Relaxed structures from a DFT study of the fcc Ir(111) / 1 atomic plane of bcc Mo(110) / fcc Ir(111) junction

They can include metastable forms and reference structures, such as a clean host or a free molecule. Learned potentials proposed many of the starting structures, and made any amorphous part.

The stack (Ir150Mo14), relaxed in r2SCAN under constraints:
164
Lattice="8.1663 0 0 1.4116 11.8504 0 0 0 36" pbc="T T F"
Ir 2.721 1.591 6.5
Ir 5.443 1.591 6.5
Ir 8.165 1.591 6.5
Ir 1.37 3.961 6.5
Ir 4.092 3.961 6.5
Ir 6.814 3.961 6.5
Ir 2.741 6.331 6.5
Ir 5.463 6.331 6.5
Ir 8.185 6.331 6.5
Ir 1.39 8.701 6.5
Ir 4.112 8.701 6.5
Ir 6.834 8.701 6.5
Ir 2.761 11.071 6.5
Ir 5.483 11.071 6.5
Ir 8.205 11.071 6.5
Ir 1.358 0.798 8.715
Ir 4.08 0.798 8.715
Ir 6.802 0.798 8.715
Ir 2.729 3.168 8.715
Ir 5.451 3.168 8.715
Ir 8.173 3.168 8.715
Ir 1.378 5.539 8.715
Ir 4.1 5.539 8.715
Ir 6.822 5.539 8.715
Ir 2.749 7.909 8.715
Ir 5.471 7.909 8.715
Ir 8.193 7.909 8.715
Ir 1.398 10.279 8.715
Ir 4.12 10.279 8.715
Ir 6.842 10.279 8.715
Ir 2.72 0.006 10.899
Ir 5.439 0.003 10.909
Ir 8.159 0.006 10.899
Ir 1.366 2.374 10.904
Ir 4.086 2.374 10.906
Ir 6.812 2.374 10.906
Ir 2.737 4.747 10.906
Ir 5.459 4.745 10.909
Ir 8.183 4.748 10.907
Ir 1.387 7.119 10.908
Ir 4.108 7.119 10.908
Ir 6.831 7.117 10.907
Ir 2.758 9.484 10.899
Ir 5.479 9.485 10.905
Ir 8.203 9.486 10.905
Ir 2.727 1.584 13.115
Ir 5.45 1.585 13.122
Ir 8.174 1.585 13.115
Ir 1.377 3.955 13.121
Ir 4.098 3.955 13.119
Ir 6.822 3.954 13.119
Ir 2.748 6.325 13.123
Ir 5.471 6.326 13.121
Ir 8.193 6.325 13.123
Ir 1.396 8.697 13.119
Ir 4.121 8.697 13.118
Ir 6.842 8.694 13.125
Ir 2.769 11.065 13.132
Ir 5.49 11.061 13.117
Ir 8.214 11.061 13.117
Ir 1.365 0.765 15.373
Ir 4.081 0.785 15.39
Ir 6.815 0.786 15.392
Ir 2.735 3.154 15.392
Ir 5.458 3.155 15.394
Ir 8.181 3.155 15.391
Ir 1.387 5.531 15.4
Ir 4.105 5.531 15.397
Ir 6.829 5.531 15.4
Ir 2.757 7.915 15.393
Ir 5.477 7.906 15.396
Ir 8.202 7.907 15.396
Ir 1.428 10.289 15.378
Ir 4.106 10.289 15.378
Ir 6.849 10.276 15.389
Mo 2.684 1.522 17.572
Mo 8.218 1.52 17.572
Mo 5.45 1.559 17.571
Mo 1.377 3.928 17.572
Mo 4.092 3.938 17.572
Mo 6.829 3.932 17.572
Mo 2.749 6.349 17.572
Mo 5.464 6.343 17.572
Mo 8.201 6.341 17.572
Mo 6.842 8.724 17.572
Mo 1.422 8.77 17.572
Mo 4.097 8.771 17.572
Mo 5.442 11.051 17.572
Mo 8.262 11.051 17.571
Ir 5.458 3.155 19.749
Ir 1.387 5.531 19.744
Ir 4.105 5.531 19.746
Ir 6.829 5.531 19.744
Ir 5.477 7.906 19.747
Ir 8.202 7.907 19.747
Ir 1.365 0.765 19.771
Ir 4.081 0.785 19.753
Ir 6.815 0.786 19.751
Ir 2.735 3.154 19.752
Ir 8.181 3.155 19.752
Ir 2.757 7.915 19.751
Ir 1.428 10.289 19.765
Ir 4.107 10.289 19.765
Ir 6.849 10.276 19.755
Ir 2.727 1.584 22.028
Ir 5.451 1.585 22.021
Ir 8.174 1.585 22.028
Ir 1.377 3.955 22.022
Ir 4.099 3.955 22.025
Ir 6.822 3.953 22.024
Ir 2.748 6.324 22.02
Ir 5.471 6.326 22.022
Ir 8.193 6.325 22.02
Ir 1.396 8.697 22.024
Ir 4.121 8.697 22.025
Ir 6.842 8.694 22.019
Ir 2.769 11.065 22.011
Ir 5.49 11.061 22.026
Ir 8.214 11.061 22.026
Ir 2.72 0.006 24.244
Ir 5.439 0.003 24.234
Ir 8.159 0.006 24.244
Ir 1.366 2.374 24.239
Ir 4.087 2.374 24.237
Ir 6.812 2.373 24.237
Ir 2.737 4.747 24.237
Ir 5.459 4.745 24.234
Ir 8.183 4.748 24.236
Ir 1.387 7.119 24.235
Ir 4.108 7.119 24.235
Ir 6.831 7.117 24.236
Ir 2.758 9.484 24.244
Ir 5.479 9.485 24.238
Ir 8.203 9.486 24.238
Ir 1.358 0.798 26.427
Ir 4.08 0.798 26.427
Ir 6.802 0.798 26.427
Ir 2.729 3.168 26.427
Ir 5.451 3.168 26.427
Ir 8.173 3.168 26.427
Ir 1.378 5.538 26.427
Ir 4.1 5.538 26.427
Ir 6.822 5.538 26.427
Ir 2.749 7.908 26.427
Ir 5.472 7.908 26.427
Ir 8.194 7.908 26.427
Ir 1.399 10.278 26.427
Ir 4.121 10.278 26.427
Ir 6.843 10.278 26.427
Ir 2.721 1.59 28.643
Ir 5.443 1.59 28.643
Ir 8.165 1.59 28.643
Ir 1.37 3.96 28.643
Ir 4.092 3.96 28.643
Ir 6.814 3.96 28.643
Ir 2.741 6.33 28.643
Ir 5.463 6.33 28.643
Ir 8.185 6.33 28.643
Ir 1.39 8.701 28.643
Ir 4.112 8.701 28.643
Ir 6.834 8.701 28.643
Ir 2.761 11.071 28.643
Ir 5.483 11.071 28.643
Ir 8.205 11.071 28.643

The stack (Ir150Mo14), relaxed in r2SCAN under constraints:
164
Lattice="8.1663 0 0 1.4116 11.8504 0 0 0 36" pbc="T T F"
Ir 2.721 1.591 6.5
Ir 5.443 1.591 6.5
Ir 8.165 1.591 6.5
Ir 1.37 3.961 6.5
Ir 4.092 3.961 6.5
Ir 6.814 3.961 6.5
Ir 2.741 6.331 6.5
Ir 5.463 6.331 6.5
Ir 8.185 6.331 6.5
Ir 1.39 8.701 6.5
Ir 4.112 8.701 6.5
Ir 6.834 8.701 6.5
Ir 2.761 11.071 6.5
Ir 5.483 11.071 6.5
Ir 8.205 11.071 6.5
Ir 1.358 0.798 8.715
Ir 4.08 0.798 8.715
Ir 6.802 0.798 8.715
Ir 2.729 3.168 8.715
Ir 5.451 3.168 8.715
Ir 8.173 3.168 8.715
Ir 1.378 5.539 8.715
Ir 4.1 5.539 8.715
Ir 6.822 5.539 8.715
Ir 2.749 7.909 8.715
Ir 5.471 7.909 8.715
Ir 8.193 7.909 8.715
Ir 1.398 10.279 8.715
Ir 4.12 10.279 8.715
Ir 6.842 10.279 8.715
Ir 2.719 0.006 10.91
Ir 5.438 0.002 10.907
Ir 8.164 0.008 10.905
Ir 1.367 2.38 10.911
Ir 4.09 2.374 10.904
Ir 6.811 2.375 10.905
Ir 2.738 4.742 10.899
Ir 5.46 4.745 10.899
Ir 8.182 4.742 10.9
Ir 1.387 7.116 10.895
Ir 4.112 7.116 10.901
Ir 6.828 7.116 10.901
Ir 2.763 9.488 10.903
Ir 5.48 9.48 10.92
Ir 8.197 9.487 10.901
Ir 2.728 1.586 13.114
Ir 5.451 1.584 13.111
Ir 8.175 1.586 13.112
Ir 1.38 3.973 13.123
Ir 4.102 3.954 13.106
Ir 6.82 3.953 13.105
Ir 2.745 6.324 13.103
Ir 5.472 6.32 13.102
Ir 8.198 6.324 13.103
Ir 1.398 8.688 13.105
Ir 4.105 8.682 13.128
Ir 6.858 8.684 13.128
Ir 2.769 11.065 13.111
Ir 5.492 11.061 13.119
Ir 8.215 11.065 13.11
Ir 1.366 0.789 15.419
Ir 4.091 0.789 15.421
Ir 6.815 0.791 15.417
Ir 2.745 3.16 15.411
Ir 5.462 3.165 15.412
Ir 8.179 3.16 15.411
Ir 1.387 5.526 15.38
Ir 4.101 5.535 15.404
Ir 6.843 5.538 15.403
Ir 2.765 7.902 15.385
Ir 5.481 7.891 15.413
Ir 8.2 7.9 15.385
Ir 1.408 10.255 15.405
Ir 4.131 10.273 15.417
Ir 6.854 10.274 15.417
Mo 1.376 2.394 17.605
Mo 4.09 2.391 17.605
Mo 6.827 2.384 17.604
Mo 2.7 4.806 17.603
Mo 5.469 4.766 17.6
Mo 8.235 4.802 17.603
Mo 4.065 7.12 17.602
Mo 6.894 7.12 17.602
Mo 2.741 9.399 17.603
Mo 5.489 9.447 17.606
Mo 8.237 9.397 17.603
Mo 1.416 11.821 17.602
Mo 4.131 11.831 17.605
Mo 6.867 11.829 17.605
Ir 1.365 0.791 19.768
Ir 4.09 0.791 19.768
Ir 6.814 0.791 19.771
Ir 2.739 3.168 19.776
Ir 5.461 3.168 19.773
Ir 8.183 3.169 19.775
Ir 4.104 5.536 19.776
Ir 6.839 5.537 19.778
Ir 1.388 5.557 19.796
Ir 2.737 7.883 19.791
Ir 5.482 7.894 19.778
Ir 8.224 7.883 19.791
Ir 1.408 10.256 19.776
Ir 4.128 10.264 19.771
Ir 6.854 10.266 19.771
Ir 1.375 2.367 22.048
Ir 5.468 4.738 22.048
Ir 1.395 7.108 22.037
Ir 5.488 9.479 22.044
Ir 1.416 11.848 22.047
Ir 4.138 11.848 22.046
Ir 6.859 11.847 22.048
Ir 4.097 2.369 22.05
Ir 6.82 2.368 22.051
Ir 2.745 4.738 22.055
Ir 8.192 4.738 22.054
Ir 4.117 7.112 22.053
Ir 6.84 7.112 22.053
Ir 2.768 9.476 22.051
Ir 8.209 9.477 22.052
Ir 2.736 1.576 24.261
Ir 5.46 1.579 24.259
Ir 8.182 1.577 24.263
Ir 6.832 3.95 24.263
Ir 1.386 3.95 24.265
Ir 4.107 3.95 24.263
Ir 2.759 6.318 24.27
Ir 5.479 6.32 24.26
Ir 8.199 6.318 24.27
Ir 1.406 8.69 24.27
Ir 4.128 8.688 24.263
Ir 6.852 8.689 24.264
Ir 2.777 11.055 24.26
Ir 5.499 11.057 24.261
Ir 8.222 11.055 24.261
Ir 1.374 0.787 26.453
Ir 4.096 0.787 26.453
Ir 6.818 0.787 26.453
Ir 2.745 3.157 26.453
Ir 5.467 3.157 26.453
Ir 8.189 3.157 26.453
Ir 1.394 5.527 26.453
Ir 4.116 5.527 26.453
Ir 6.838 5.527 26.453
Ir 2.765 7.897 26.453
Ir 5.487 7.897 26.453
Ir 8.21 7.897 26.453
Ir 1.414 10.267 26.453
Ir 4.137 10.267 26.453
Ir 6.859 10.267 26.453
Ir 1.382 2.365 28.669
Ir 4.104 2.365 28.669
Ir 6.827 2.365 28.669
Ir 2.754 4.735 28.669
Ir 5.476 4.735 28.669
Ir 8.198 4.735 28.669
Ir 1.403 7.105 28.669
Ir 4.125 7.105 28.669
Ir 6.847 7.105 28.669
Ir 2.774 9.475 28.669
Ir 5.496 9.475 28.669
Ir 8.218 9.475 28.669
Ir 1.423 11.845 28.669
Ir 4.145 11.845 28.669
Ir 6.867 11.845 28.669

The stack (Ir150Mo14), relaxed in r2SCAN under constraints:
164
Lattice="8.1663 0 0 1.4116 11.8504 0 0 0 36" pbc="T T F"
Ir 2.721 1.591 6.5
Ir 5.443 1.591 6.5
Ir 8.165 1.591 6.5
Ir 1.37 3.961 6.5
Ir 4.092 3.961 6.5
Ir 6.814 3.961 6.5
Ir 2.741 6.331 6.5
Ir 5.463 6.331 6.5
Ir 8.185 6.331 6.5
Ir 1.39 8.701 6.5
Ir 4.112 8.701 6.5
Ir 6.834 8.701 6.5
Ir 2.761 11.071 6.5
Ir 5.483 11.071 6.5
Ir 8.205 11.071 6.5
Ir 1.358 0.798 8.715
Ir 4.08 0.798 8.715
Ir 6.802 0.798 8.715
Ir 2.729 3.168 8.715
Ir 5.451 3.168 8.715
Ir 8.173 3.168 8.715
Ir 1.378 5.539 8.715
Ir 4.1 5.539 8.715
Ir 6.822 5.539 8.715
Ir 2.749 7.909 8.715
Ir 5.471 7.909 8.715
Ir 8.193 7.909 8.715
Ir 1.398 10.279 8.715
Ir 4.12 10.279 8.715
Ir 6.842 10.279 8.715
Ir 2.717 0.009 10.908
Ir 5.439 0.009 10.908
Ir 8.161 0.007 10.907
Ir 1.367 2.376 10.905
Ir 4.088 2.374 10.898
Ir 6.809 2.375 10.905
Ir 2.735 4.746 10.899
Ir 5.462 4.746 10.898
Ir 8.181 4.744 10.909
Ir 1.388 7.114 10.906
Ir 4.108 7.114 10.904
Ir 6.829 7.114 10.906
Ir 2.758 9.488 10.907
Ir 5.479 9.487 10.905
Ir 8.201 9.485 10.909
Ir 2.726 1.587 13.117
Ir 5.452 1.587 13.116
Ir 8.172 1.585 13.124
Ir 1.377 3.951 13.116
Ir 4.099 3.956 13.131
Ir 6.82 3.951 13.115
Ir 2.749 6.326 13.113
Ir 5.469 6.326 13.114
Ir 8.192 6.326 13.12
Ir 1.397 8.694 13.118
Ir 4.119 8.696 13.12
Ir 6.84 8.696 13.117
Ir 2.768 11.066 13.122
Ir 5.49 11.066 13.121
Ir 8.213 11.067 13.12
Ir 1.366 0.799 15.398
Ir 4.086 0.807 15.392
Ir 6.806 0.797 15.397
Ir 2.757 3.18 15.377
Ir 5.436 3.18 15.377
Ir 8.179 3.169 15.39
Ir 1.39 5.527 15.391
Ir 4.106 5.506 15.372
Ir 6.821 5.526 15.39
Ir 2.755 7.895 15.392
Ir 5.477 7.894 15.393
Ir 8.199 7.895 15.395
Ir 1.404 10.272 15.4
Ir 4.129 10.272 15.4
Ir 6.846 10.272 15.397
Mo 8.171 1.615 17.562
Mo 2.753 1.663 17.565
Mo 5.423 1.665 17.565
Mo 1.429 3.943 17.566
Mo 6.766 3.942 17.566
Mo 2.794 6.257 17.565
Mo 5.425 6.261 17.565
Mo 8.191 6.297 17.568
Mo 1.404 8.672 17.563
Mo 4.118 8.668 17.562
Mo 6.833 8.679 17.564
Mo 2.774 11.082 17.563
Mo 5.49 11.092 17.565
Mo 8.205 11.084 17.563
Ir 1.403 10.273 19.747
Ir 4.128 10.273 19.748
Ir 1.363 0.789 19.751
Ir 4.086 0.807 19.762
Ir 6.806 0.789 19.751
Ir 2.729 3.16 19.783
Ir 5.46 3.162 19.782
Ir 8.179 3.172 19.755
Ir 1.393 5.527 19.764
Ir 4.106 5.537 19.787
Ir 6.817 5.525 19.764
Ir 2.749 7.903 19.756
Ir 5.481 7.902 19.756
Ir 8.198 7.897 19.755
Ir 6.845 10.272 19.751
Ir 0.001 0.001 22.049
Ir 1.388 2.381 22.04
Ir 6.802 2.378 22.039
Ir 4.113 7.09 22.044
Ir 4.095 2.375 22.062
Ir 2.748 4.739 22.064
Ir 5.462 4.738 22.064
Ir 8.188 4.743 22.065
Ir 1.391 7.109 22.062
Ir 6.839 7.109 22.062
Ir 2.765 9.477 22.053
Ir 5.485 9.477 22.055
Ir 8.208 9.479 22.056
Ir 4.135 11.848 22.056
Ir 6.856 11.848 22.057
Ir 8.179 1.583 24.247
Ir 2.729 1.576 24.264
Ir 5.461 1.577 24.265
Ir 1.38 3.947 24.266
Ir 4.105 3.947 24.272
Ir 6.83 3.948 24.266
Ir 2.754 6.321 24.268
Ir 5.477 6.321 24.267
Ir 8.198 6.319 24.268
Ir 1.403 8.689 24.263
Ir 4.125 8.683 24.256
Ir 6.848 8.688 24.262
Ir 2.773 11.057 24.257
Ir 5.495 11.056 24.262
Ir 8.22 11.062 24.259
Ir 1.371 0.786 26.451
Ir 4.093 0.786 26.451
Ir 6.815 0.786 26.451
Ir 2.742 3.156 26.451
Ir 5.464 3.156 26.451
Ir 8.186 3.156 26.451
Ir 1.391 5.526 26.451
Ir 4.113 5.526 26.451
Ir 6.835 5.526 26.451
Ir 2.762 7.896 26.451
Ir 5.484 7.896 26.451
Ir 8.206 7.896 26.451
Ir 1.411 10.266 26.451
Ir 4.133 10.266 26.451
Ir 6.855 10.266 26.451
Ir 1.379 2.364 28.667
Ir 4.101 2.364 28.667
Ir 6.823 2.364 28.667
Ir 2.75 4.734 28.667
Ir 5.472 4.734 28.667
Ir 8.194 4.734 28.667
Ir 1.399 7.104 28.667
Ir 4.121 7.104 28.667
Ir 6.843 7.104 28.667
Ir 2.77 9.474 28.667
Ir 5.492 9.474 28.667
Ir 8.215 9.474 28.667
Ir 1.419 11.844 28.667
Ir 4.141 11.844 28.667
Ir 6.864 11.844 28.667

One of the parted halves (Ir75Mo14), relaxed in r2SCAN with the first 30 atoms held:
89
Lattice="8.1663 0 0 1.4116 11.8504 0 0 0 36" pbc="T T F"
Ir 2.721 1.591 6.5
Ir 5.443 1.591 6.5
Ir 8.165 1.591 6.5
Ir 1.37 3.961 6.5
Ir 4.092 3.961 6.5
Ir 6.814 3.961 6.5
Ir 2.741 6.331 6.5
Ir 5.463 6.331 6.5
Ir 8.185 6.331 6.5
Ir 1.39 8.701 6.5
Ir 4.112 8.701 6.5
Ir 6.834 8.701 6.5
Ir 2.761 11.071 6.5
Ir 5.483 11.071 6.5
Ir 8.205 11.071 6.5
Ir 1.358 0.798 8.715
Ir 4.08 0.798 8.715
Ir 6.802 0.798 8.715
Ir 2.729 3.168 8.715
Ir 5.451 3.168 8.715
Ir 8.173 3.168 8.715
Ir 1.378 5.539 8.715
Ir 4.1 5.539 8.715
Ir 6.822 5.539 8.715
Ir 2.749 7.909 8.715
Ir 5.471 7.909 8.715
Ir 8.193 7.909 8.715
Ir 1.398 10.279 8.715
Ir 4.12 10.279 8.715
Ir 6.842 10.279 8.715
Ir 2.718 0.006 10.899
Ir 5.44 0.004 10.906
Ir 8.162 0.007 10.899
Ir 1.367 2.376 10.904
Ir 4.087 2.376 10.905
Ir 6.813 2.374 10.905
Ir 2.737 4.747 10.907
Ir 5.46 4.745 10.909
Ir 8.183 4.748 10.908
Ir 1.387 7.118 10.908
Ir 4.109 7.119 10.908
Ir 6.831 7.116 10.909
Ir 2.758 9.484 10.899
Ir 5.479 9.484 10.905
Ir 8.203 9.485 10.906
Ir 2.727 1.588 13.109
Ir 5.449 1.587 13.112
Ir 8.172 1.587 13.109
Ir 1.375 3.956 13.124
Ir 4.097 3.957 13.119
Ir 6.822 3.958 13.122
Ir 2.746 6.323 13.124
Ir 5.471 6.326 13.127
Ir 8.189 6.325 13.129
Ir 1.394 8.693 13.118
Ir 4.121 8.694 13.115
Ir 6.841 8.694 13.127
Ir 2.768 11.066 13.13
Ir 5.491 11.058 13.111
Ir 8.211 11.058 13.112
Ir 1.363 0.764 15.378
Ir 4.078 0.784 15.374
Ir 6.817 0.785 15.376
Ir 2.736 3.147 15.412
Ir 8.179 3.148 15.411
Ir 5.456 3.154 15.413
Ir 1.387 5.524 15.424
Ir 4.105 5.527 15.42
Ir 6.83 5.529 15.424
Ir 2.758 7.915 15.388
Ir 5.476 7.908 15.419
Ir 8.206 7.908 15.422
Ir 1.429 10.287 15.383
Ir 4.106 10.289 15.383
Ir 6.849 10.282 15.402
Mo 2.67 1.528 17.517
Mo 5.446 1.531 17.491
Mo 8.224 1.52 17.517
Mo 1.373 3.912 17.536
Mo 4.096 3.939 17.534
Mo 6.822 3.929 17.532
Mo 5.462 6.345 17.538
Mo 8.2 6.335 17.542
Mo 2.748 6.365 17.524
Mo 6.845 8.743 17.532
Mo 1.42 8.771 17.527
Mo 4.103 8.779 17.524
Mo 5.44 11.047 17.514
Mo 8.264 11.041 17.515

One of the parted halves (Ir75), relaxed in r2SCAN with the first 30 atoms held:
75
Lattice="8.1663 0 0 1.4116 11.8504 0 0 0 36" pbc="T T F"
Ir 1.358 0.798 26.427
Ir 4.08 0.798 26.427
Ir 6.802 0.798 26.427
Ir 2.729 3.168 26.427
Ir 5.451 3.168 26.427
Ir 8.173 3.168 26.427
Ir 1.378 5.538 26.427
Ir 4.1 5.538 26.427
Ir 6.822 5.538 26.427
Ir 2.749 7.908 26.427
Ir 5.472 7.908 26.427
Ir 8.194 7.908 26.427
Ir 1.399 10.278 26.427
Ir 4.121 10.278 26.427
Ir 6.843 10.278 26.427
Ir 2.721 1.59 28.643
Ir 5.443 1.59 28.643
Ir 8.165 1.59 28.643
Ir 1.37 3.96 28.643
Ir 4.092 3.96 28.643
Ir 6.814 3.96 28.643
Ir 2.741 6.33 28.643
Ir 5.463 6.33 28.643
Ir 8.185 6.33 28.643
Ir 1.39 8.701 28.643
Ir 4.112 8.701 28.643
Ir 6.834 8.701 28.643
Ir 2.761 11.071 28.643
Ir 5.483 11.071 28.643
Ir 8.205 11.071 28.643
Ir 1.369 0.79 19.847
Ir 4.092 0.792 19.847
Ir 6.811 0.79 19.846
Ir 2.738 3.161 19.846
Ir 5.463 3.161 19.846
Ir 8.184 3.16 19.846
Ir 1.389 5.53 19.846
Ir 4.11 5.53 19.846
Ir 6.832 5.532 19.846
Ir 2.759 7.901 19.846
Ir 5.482 7.9 19.846
Ir 8.204 7.902 19.846
Ir 1.409 10.271 19.846
Ir 4.131 10.271 19.847
Ir 6.851 10.27 19.847
Ir 2.731 1.584 22.012
Ir 5.453 1.585 22.011
Ir 8.175 1.584 22.012
Ir 1.38 3.954 22.011
Ir 4.102 3.954 22.012
Ir 6.825 3.955 22.012
Ir 2.751 6.325 22.011
Ir 5.472 6.324 22.011
Ir 8.194 6.324 22.011
Ir 1.399 8.694 22.011
Ir 4.122 8.695 22.012
Ir 6.844 8.695 22.011
Ir 2.771 11.064 22.011
Ir 5.493 11.065 22.012
Ir 8.215 11.065 22.011
Ir 2.719 0.006 24.224
Ir 5.441 0.007 24.225
Ir 8.164 0.007 24.225
Ir 1.369 2.377 24.224
Ir 4.091 2.377 24.225
Ir 6.813 2.376 24.224
Ir 2.74 4.747 24.224
Ir 5.463 4.747 24.224
Ir 8.185 4.746 24.224
Ir 1.389 7.116 24.224
Ir 4.111 7.116 24.224
Ir 6.833 7.117 24.224
Ir 2.76 9.486 24.224
Ir 5.482 9.487 24.225
Ir 8.204 9.487 24.224
